Relaxed structures: R-3 CaPdF6(01-12) on R-3c InF3(01-12)

1 cell of CaPdF6(01-12) on 1 of InF3(01-12), with [2-1-10] along [2-1-10]; the film is strained by +0.7% and +0.5% in the plane and −0.1% along its normal. The learned potential PET-MAD placed the film on the substrate, for up to three pairs of terminations. DFT then relaxed up to 6 Å on each side of the interface, with the rest of the substrate held and the rest of the film rigid, and the same atoms of each slab alone.

The interface (5 Ca, 60 F, 10 In and 5 Pd atoms), relaxed in r2SCAN+rVV10:
80
Lattice="5.0827 0 0 0 5.7461 0 0 0 51.2" pbc="T T F"
F 1.65 5.462 6.824
F 3.549 3.515 7.995
F 4.266 0.676 8.084
In 2.543 5.303 8.547
In 5.052 2.406 8.795
F 1.706 1.412 9.203
F 0.923 4.131 9.274
F 3.249 5.039 10.515
F 4.193 2.148 10.639
F 0.872 0.093 11.873
F 1.653 2.967 11.877
In 0 1.875 12.478
In 2.541 4.748 12.478
F 3.409 0.795 13.078
F 4.215 3.668 13.078
F 0.805 1.563 14.37
F 1.736 4.436 14.37
F 3.409 2.33 15.663
F 4.215 5.204 15.663
In 0 1.25 16.263
In 2.541 4.123 16.263
F 1.673 0.17 16.862
F 0.868 3.043 16.862
F 4.277 0.938 18.155
F 3.347 3.811 18.155
F 1.673 1.705 19.447
F 0.868 4.579 19.447
In 0.001 0.623 20.044
In 2.541 3.496 20.04
F 4.208 2.411 20.637
F 3.412 5.285 20.628
F 1.769 3.2 21.947
F 0.772 0.34 21.951
F 3.403 1.091 23.288
F 4.208 4.031 23.277
In 2.545 2.911 23.845
In 0.007 0.051 23.867
F 0.855 1.838 24.437
F 1.659 4.709 24.428
F 3.323 2.628 25.691
F 4.299 5.504 25.858
F 1.58 0.382 27
F 0.741 3.529 27.019
Pd 0.025 5.199 27.597
Ca 2.555 2.327 27.688
F 4.398 1.117 28.21
F 3.557 4.288 28.245
F 0.811 4.896 29.304
F 1.589 2.013 29.724
F 3.975 2.657 30.733
F 3.167 0.044 30.79
Pd 2.45 1.71 31.397
Ca 4.997 4.583 31.379
F 0.916 0.77 32.042
F 1.742 3.381 31.997
F 3.31 1.403 33.074
F 4.136 4.27 33.462
F 0.62 2.299 34.538
F 1.447 4.909 34.494
Ca 2.451 1.097 35.15
Pd 4.994 3.969 35.148
F 3.457 3.029 35.801
F 4.283 5.639 35.756
F 0.769 3.662 36.833
F 1.595 0.783 37.221
F 3.989 1.422 38.252
F 3.161 4.558 38.297
Pd 2.452 0.482 38.907
Ca 4.992 3.356 38.908
F 1.739 2.15 39.521
F 0.929 5.277 39.574
F 3.337 0.175 40.578
F 4.174 3.067 41.001
F 0.655 1.056 42.092
F 1.462 3.696 42.121
Ca 2.515 5.616 42.597
Pd 5.012 2.717 42.724
F 3.475 1.744 43.326
F 4.272 4.385 43.351
F 0.782 2.381 44.361

The strained slab of R-3 CaPdF6(01-12) alone (5 Ca, 30 F and 5 Pd atoms), relaxed in r2SCAN+rVV10:
40
Lattice="5.0827 0 0 0 5.7461 0 0 0 32" pbc="T T F"
F 4.142 5.538 6.793
F 1.435 0.439 7.844
F 0.65 3.55 7.803
Pd 4.982 5.207 8.433
Ca 2.399 2.315 8.552
F 3.452 4.221 9.032
F 4.243 1.117 9.06
F 0.743 4.848 10.153
F 1.578 1.994 10.581
F 3.166 0.028 11.649
F 3.977 2.642 11.595
Ca 5.009 4.573 12.223
Pd 2.453 1.696 12.256
F 0.919 0.757 12.899
F 1.746 3.367 12.853
F 3.314 1.389 13.931
F 4.14 4.257 14.319
F 0.623 2.285 15.395
F 1.451 4.896 15.35
Ca 2.455 1.084 16.006
Pd 4.997 3.955 16.005
F 4.287 5.626 16.612
F 3.461 3.016 16.658
F 0.773 3.648 17.69
F 1.598 0.769 18.078
F 3.993 1.408 19.109
F 3.165 4.544 19.154
Pd 2.456 0.468 19.764
Ca 4.996 3.343 19.765
F 1.742 2.136 20.378
F 0.932 5.264 20.43
F 3.341 0.162 21.434
F 4.178 3.054 21.858
F 0.659 1.043 22.948
F 1.466 3.683 22.978
Ca 2.519 5.602 23.454
Pd 5.016 2.703 23.58
F 3.479 1.73 24.182
F 4.276 4.371 24.208
F 0.786 2.368 25.218
